Relaxed surfaces of Co5Pt5Ni2 (P4/mmm)

Miller indices refer to the conventional cell with roughly a = 3.8 Å, c = 10.9 Å. A slab's termination, or an adsorbate's site, needn't be the most stable one. Unless it was free, the lattice is the bulk crystal's, which may come from another functional.

A (113) slab (25 Co, 10 Ni and 25 Pt atoms, net moment 69.2 μB), relaxed in r2SCAN:
60
Lattice="5.3499 0 0 -2.6412 13.4783 0 0 0 22.9141" pbc="T T F"
Pt -0.025 2.837 7.119
Pt 2.649 2.846 7.124
Pt 0.009 7.392 7.13
Pt 2.682 7.376 7.132
Co 1.352 0.498 7.229
Co 3.961 0.5 7.243
Ni 1.32 5.057 7.162
Ni 4.012 5.061 7.169
Pt 2.693 11.798 7.187
Co -1.364 9.571 7.346
Co 1.378 9.59 7.343
Co 0.012 11.848 7.367
Ni 1.322 3.522 9.234
Ni 4 3.517 9.233
Pt -0.017 1.232 9.307
Pt 2.655 1.228 9.318
Pt -0.002 5.818 9.313
Pt 2.672 5.806 9.312
Co 1.36 8.048 9.298
Co -1.33 8.065 9.314
Co 2.706 10.261 9.327
Co -1.345 12.429 9.317
Co 1.381 12.437 9.301
Pt 0.037 10.242 9.379
Pt -0.017 4.218 11.415
Pt 2.659 4.189 11.408
Co -1.341 10.904 11.428
Ni 1.321 1.961 11.457
Ni 3.996 1.961 11.457
Co 1.341 6.497 11.486
Co 3.99 6.478 11.457
Co 0 8.7 11.457
Pt 2.675 8.7 11.457
Co 1.36 10.923 11.457
Pt 0.017 13.183 11.499
Pt 2.691 13.212 11.506
Pt -0.037 7.159 13.535
Pt -0.014 2.694 13.596
Pt 2.659 2.691 13.607
Co 1.345 4.972 13.597
Co 3.969 4.964 13.613
Co 2.644 7.14 13.588
Co 1.33 9.335 13.6
Co -1.36 9.353 13.616
Pt 0.002 11.582 13.601
Pt 2.678 11.595 13.602
Ni 1.319 0.4 13.68
Ni 3.991 0.405 13.682
Co -0.012 5.553 15.547
Co -1.378 7.81 15.571
Co 1.364 7.83 15.568
Co 1.289 3.424 15.685
Co 4.03 3.423 15.671
Pt 2.656 5.602 15.727
Ni 1.338 12.339 15.745
Pt -0.007 1.077 15.79
Pt 2.666 1.086 15.795
Pt -0.009 10.009 15.785
Pt 2.668 10.025 15.782
Ni -1.32 12.343 15.752

A (112) slab (25 Co, 10 Ni and 25 Pt atoms, net moment 68.8 μB), relaxed in r2SCAN with the first 24 atoms held:
60
Lattice="5.3499 0 0 0.0225 12.0784 0 0 0 25.7933" pbc="T T F"
Ni 1.332 4.262 10.707
Ni 4.007 4.262 10.707
Pt 2.664 2.028 11.095
Pt 5.339 2.015 11.089
Co 4.018 11.846 11.47
Co 1.343 11.883 11.489
Pt 2.675 9.709 11.906
Co 5.35 9.709 11.906
Co 4.007 7.535 12.324
Co 1.332 7.572 12.342
Pt 2.664 5.311 12.717
Pt 5.339 5.324 12.724
Ni 1.321 3.077 13.106
Ni 3.996 3.077 13.106
Pt 2.652 0.83 13.487
Pt 5.327 0.843 13.494
Co 1.332 10.661 13.869
Co 4.007 10.698 13.887
Co 2.664 8.524 14.305
Pt 5.339 8.524 14.305
Co 1.321 6.35 14.722
Co 3.996 6.387 14.741
Pt 2.652 4.139 15.122
Pt 5.327 4.126 15.116
Pt 2.701 12.011 7.238
Co 0.024 11.92 7.32
Co 1.405 9.868 7.695
Co 3.97 9.852 7.703
Pt 2.685 7.653 7.887
Pt 5.361 7.692 7.896
Ni 1.348 5.436 8.345
Ni 4.019 5.439 8.362
Pt 0.006 3.297 8.691
Pt 2.681 3.264 8.681
Co 1.323 1.002 9.084
Co 4.035 1.036 9.056
Co 2.696 10.912 9.544
Pt 0.021 10.9 9.578
Co 1.372 8.727 9.878
Co 4.009 8.749 9.92
Pt 2.675 6.515 10.343
Pt 5.351 6.53 10.341
Ni 1.313 1.902 15.536
Ni 3.976 1.902 15.545
Pt 2.657 11.73 15.861
Pt 5.333 11.729 15.858
Co 3.957 9.496 16.242
Co 1.315 9.54 16.294
Pt 2.643 7.281 16.741
Co 5.317 7.295 16.668
Co 1.232 5.206 17.025
Co 4.04 5.187 17.098
Pt 2.625 2.937 17.528
Pt 5.297 2.914 17.532
Ni 3.948 0.761 17.847
Ni 1.302 0.759 17.867
Pt 2.662 10.591 18.312
Pt 5.339 10.653 18.312
Co 1.243 8.457 18.425
Co 4.101 8.47 18.398

A (001) slab (5 Co, 2 Ni and 5 Pt atoms, net moment 13.8 μB), relaxed in r2SCAN with the first 4 atoms held:
12
Lattice="3.775 0 0 0 3.7909 0 0 0 23.218" pbc="T T F"
Co 1.887 0 10.802
Co 0 1.895 10.76
Co 0 0 12.524
Pt 1.887 1.895 12.524
Ni 1.887 0 7.185
Ni 0 1.895 7.167
Pt 0 0 8.909
Pt 1.887 1.895 8.923
Co 1.887 0 14.244
Co 0 1.895 14.343
Pt 0 0 16.07
Pt 1.887 1.895 16.073

A (111) slab (20 Co, 8 Ni and 20 Pt atoms, net moment 55 μB), relaxed in r2SCAN with the first 24 atoms held:
48
Lattice="5.3499 0 0 -2.6637 11.1544 0 0 0 25.4928" pbc="T T F"
Ni 1.321 4.294 10.592
Ni 3.996 4.294 10.592
Pt -0.011 9.872 10.592
Co 2.664 9.872 10.592
Pt 2.652 2.182 11.448
Pt -0.023 2.196 11.452
Co 1.321 7.838 11.468
Co -1.354 7.878 11.477
Co 1.309 0.069 12.304
Co 3.984 0.109 12.314
Pt -0.023 5.751 12.33
Pt 2.652 5.765 12.333
Ni 1.309 3.653 13.189
Ni 3.984 3.653 13.189
Co -0.023 9.23 13.189
Pt 2.652 9.23 13.189
Pt -0.034 1.541 14.045
Pt 2.641 1.555 14.048
Co -1.366 7.197 14.064
Co 1.309 7.237 14.074
Pt -0.034 5.124 14.93
Pt 2.641 5.11 14.927
Co -1.366 10.622 14.91
Co 1.309 10.582 14.901
Co 1.334 1.26 7.417
Co 3.955 1.265 7.417
Pt 2.649 10.386 8.032
Co -0.023 10.528 8.178
Pt -0.027 2.891 8.818
Pt 2.646 2.876 8.85
Co -1.406 8.435 9.042
Co 1.353 8.442 9.035
Co 1.254 0.741 9.713
Co 4.045 0.744 9.708
Pt -0.021 6.383 9.7
Pt 2.657 6.366 9.702
Co 2.625 8.543 15.669
Ni 3.976 2.995 15.846
Pt -0.062 8.646 15.799
Ni 1.31 2.999 15.857
Co 1.329 6.616 16.532
Co -1.4 6.614 16.571
Pt 2.641 0.842 16.656
Pt -0.036 0.881 16.663
Pt -0.024 4.549 17.528
Pt 2.652 4.562 17.531
Ni 1.322 2.452 18.13
Ni 3.968 2.46 18.135

A (113) slab (20 Co, 8 Ni and 20 Pt atoms, net moment 55.1 μB), relaxed in r2SCAN:
48
Lattice="5.3499 0 0 -2.6412 13.4783 0 0 0 20.765" pbc="T T F"
Pt -0.03 2.83 7.138
Pt 2.64 2.855 7.15
Pt 0 7.411 7.136
Pt 2.674 7.368 7.084
Co 1.375 0.523 7.23
Ni 1.291 5.068 7.152
Ni 4.022 5.069 7.155
Pt 2.711 11.837 7.169
Co 3.94 0.497 7.29
Co -1.388 9.597 7.332
Co 1.4 9.605 7.33
Co 0.028 11.815 7.338
Ni 1.304 3.549 9.237
Ni 4.005 3.543 9.235
Pt -0.01 1.258 9.348
Pt 2.663 5.809 9.293
Pt -0.01 5.852 9.317
Co -1.414 8.074 9.265
Co 1.421 8.077 9.255
Co 2.687 10.313 9.283
Co -1.301 12.462 9.287
Co 1.339 12.464 9.274
Pt 2.656 1.297 9.374
Pt 0.011 10.214 9.377
Pt 2.671 4.218 11.391
Pt -0.012 4.257 11.417
Pt 2.675 8.779 11.388
Pt 2.696 13.141 11.448
Ni 1.322 1.973 11.53
Ni 4.024 1.966 11.528
Co 1.347 6.529 11.491
Co 3.988 6.531 11.478
Co -0.001 8.68 11.482
Co -1.25 10.92 11.5
Co 1.265 10.917 11.51
Pt 0.023 13.184 11.472
Co 2.658 7.178 13.427
Co -1.276 9.396 13.433
Co 1.286 9.388 13.435
Co 1.388 5.018 13.475
Co 3.953 4.993 13.535
Ni 1.305 0.447 13.61
Ni 4.036 0.447 13.613
Pt 0.007 2.686 13.627
Pt 2.688 2.66 13.615
Pt -0.025 7.156 13.596
Pt 2.686 11.582 13.629
Pt 0.013 11.625 13.681

A (113) slab with O added as an adsorbate (40 Co, 16 Ni, 1 O and 40 Pt atoms, net moment 112.1 μB), relaxed in r2SCAN with the first 48 atoms held:
97
Lattice="10.6998 0 0 -2.6412 13.4783 0 0 0 20.765" pbc="T T F"
Pt 2.674 7.368 5.834
Pt 8.024 7.368 5.834
Pt -0.03 2.83 5.888
Pt 5.32 2.83 5.888
Pt 2.64 2.855 5.9
Pt 7.99 2.855 5.9
Ni 1.291 5.068 5.902
Ni 4.022 5.069 5.905
Ni 6.641 5.068 5.902
Ni 9.372 5.069 5.905
Pt 0 7.411 5.886
Pt 5.35 7.411 5.886
Pt 2.711 11.837 5.919
Pt 8.061 11.837 5.919
Co 1.375 0.523 5.98
Co 3.94 0.497 6.04
Co 6.725 0.523 5.98
Co 9.289 0.497 6.04
Co -1.388 9.597 6.082
Co 1.4 9.605 6.08
Co 3.962 9.597 6.082
Co 6.75 9.605 6.08
Co 0.028 11.815 6.088
Co 5.378 11.815 6.088
Ni 1.304 3.549 7.987
Ni 4.005 3.543 7.985
Ni 6.654 3.549 7.987
Ni 9.355 3.543 7.985
Pt 2.663 5.809 8.043
Pt 8.013 5.809 8.043
Co -1.414 8.074 8.015
Co 1.421 8.077 8.005
Co 3.936 8.074 8.015
Co 6.771 8.077 8.005
Co 2.687 10.313 8.033
Co 8.037 10.313 8.033
Co -1.301 12.462 8.037
Co 1.339 12.464 8.024
Co 4.048 12.462 8.037
Co 6.689 12.464 8.024
Pt -0.01 1.258 8.098
Pt 2.656 1.297 8.124
Pt 5.34 1.258 8.098
Pt 8.006 1.297 8.124
Pt -0.01 5.852 8.067
Pt 5.34 5.852 8.067
Pt 0.011 10.214 8.127
Pt 5.361 10.214 8.127
Pt 2.678 8.769 10.137
Pt 8.028 8.771 10.132
Pt 2.665 4.245 10.182
Pt 8.014 4.231 10.15
Pt 0 4.259 10.184
Pt 5.33 4.258 10.181
Co 4.015 6.549 10.232
Co 6.675 6.526 10.224
Co 9.367 6.531 10.209
Co 1.319 6.555 10.235
Co 0.002 8.71 10.239
Co 5.353 8.7 10.236
Pt 2.695 13.142 10.201
Pt 8.043 13.142 10.201
Pt 0.021 13.18 10.223
Pt 5.37 13.175 10.22
Ni 1.315 1.974 10.264
Ni 4.022 1.971 10.259
Ni 6.678 1.97 10.273
Ni 9.36 1.968 10.266
Co -1.26 10.924 10.252
Co 1.275 10.919 10.266
Co 4.088 10.922 10.256
Co 6.631 10.92 10.259
Co 6.687 4.986 12.244
Co 8.012 7.135 12.156
Co -1.32 9.409 12.189
Co 1.307 9.404 12.183
Co 4.057 9.404 12.18
Co 6.666 9.4 12.188
Pt 2.667 2.579 12.328
Co 1.251 4.98 12.337
Co 4.085 4.976 12.345
Co 9.351 4.99 12.257
Pt -0.071 7.216 12.345
Pt 5.4 7.21 12.347
Co 2.663 7.326 12.271
Ni 1.287 0.423 12.369
Ni 4.034 0.424 12.372
Ni 6.667 0.42 12.372
Ni 9.354 0.423 12.371
Pt -0.02 2.635 12.364
Pt 5.353 2.637 12.363
Pt 8.018 2.647 12.368
Pt 0.006 11.612 12.429
Pt 2.686 11.589 12.389
Pt 5.363 11.609 12.432
Pt 8.031 11.585 12.391
O 2.665 5.76 13.277

A (113) slab with O added as an adsorbate (40 Co, 16 Ni, 1 O and 40 Pt atoms, net moment 112.1 μB), relaxed in r2SCAN with the first 48 atoms held:
97
Lattice="10.6998 0 0 -2.6412 13.4783 0 0 0 20.765" pbc="T T F"
Pt 2.674 7.368 5.834
Pt 8.024 7.368 5.834
Pt -0.03 2.83 5.888
Pt 5.32 2.83 5.888
Pt 2.64 2.855 5.9
Pt 7.99 2.855 5.9
Ni 1.291 5.068 5.902
Ni 4.022 5.069 5.905
Ni 6.641 5.068 5.902
Ni 9.372 5.069 5.905
Pt 0 7.411 5.886
Pt 5.35 7.411 5.886
Pt 2.711 11.837 5.919
Pt 8.061 11.837 5.919
Co 1.375 0.523 5.98
Co 3.94 0.497 6.04
Co 6.725 0.523 5.98
Co 9.289 0.497 6.04
Co -1.388 9.597 6.082
Co 1.4 9.605 6.08
Co 3.962 9.597 6.082
Co 6.75 9.605 6.08
Co 0.028 11.815 6.088
Co 5.378 11.815 6.088
Ni 1.304 3.549 7.987
Ni 4.005 3.543 7.985
Ni 6.654 3.549 7.987
Ni 9.355 3.543 7.985
Pt 2.663 5.809 8.043
Pt 8.013 5.809 8.043
Co -1.414 8.074 8.015
Co 1.421 8.077 8.005
Co 3.936 8.074 8.015
Co 6.771 8.077 8.005
Co 2.687 10.313 8.033
Co 8.037 10.313 8.033
Co -1.301 12.462 8.037
Co 1.339 12.464 8.024
Co 4.048 12.462 8.037
Co 6.689 12.464 8.024
Pt -0.01 1.258 8.098
Pt 2.656 1.297 8.124
Pt 5.34 1.258 8.098
Pt 8.006 1.297 8.124
Pt -0.01 5.852 8.067
Pt 5.34 5.852 8.067
Pt 0.011 10.214 8.127
Pt 5.361 10.214 8.127
Pt 2.673 4.214 10.146
Pt 8.025 4.201 10.135
Pt 2.68 8.76 10.13
Pt 8.031 8.775 10.14
Pt -0.013 4.238 10.16
Pt 5.342 4.248 10.161
Co 6.71 6.517 10.229
Co 9.332 6.516 10.214
Co 0.015 8.682 10.246
Co 5.346 8.678 10.244
Pt 2.698 13.138 10.189
Pt 8.047 13.127 10.199
Pt 0.026 13.171 10.219
Pt 5.374 13.171 10.217
Ni 1.326 1.96 10.282
Ni 4.025 1.961 10.276
Ni 6.671 1.964 10.276
Ni 9.377 1.95 10.279
Co 1.358 6.516 10.26
Co 3.975 6.51 10.251
Co -1.24 10.911 10.259
Co 1.272 10.883 10.292
Co 4.097 10.888 10.278
Co 6.611 10.906 10.268
Co 1.357 4.982 12.225
Co 6.759 4.981 12.222
Co 2.663 7.071 12.244
Co 8.009 7.17 12.173
Co -1.272 9.386 12.191
Co 6.637 9.378 12.192
Co 3.967 4.963 12.289
Co 9.301 4.957 12.291
Pt -0.084 7.119 12.331
Pt 5.392 7.114 12.327
Co 1.266 9.391 12.288
Co 4.095 9.395 12.283
Ni 1.305 0.435 12.362
Ni 6.669 0.446 12.369
Ni 9.386 0.43 12.367
Ni 4.02 0.451 12.372
Pt 2.683 2.648 12.37
Pt 8.039 2.64 12.365
Pt 0.004 2.663 12.38
Pt 5.357 2.677 12.375
Pt 0.005 11.631 12.435
Pt 5.373 11.629 12.434
Pt 8.038 11.561 12.383
Pt 2.69 11.674 12.376
O 2.683 8.634 13.271
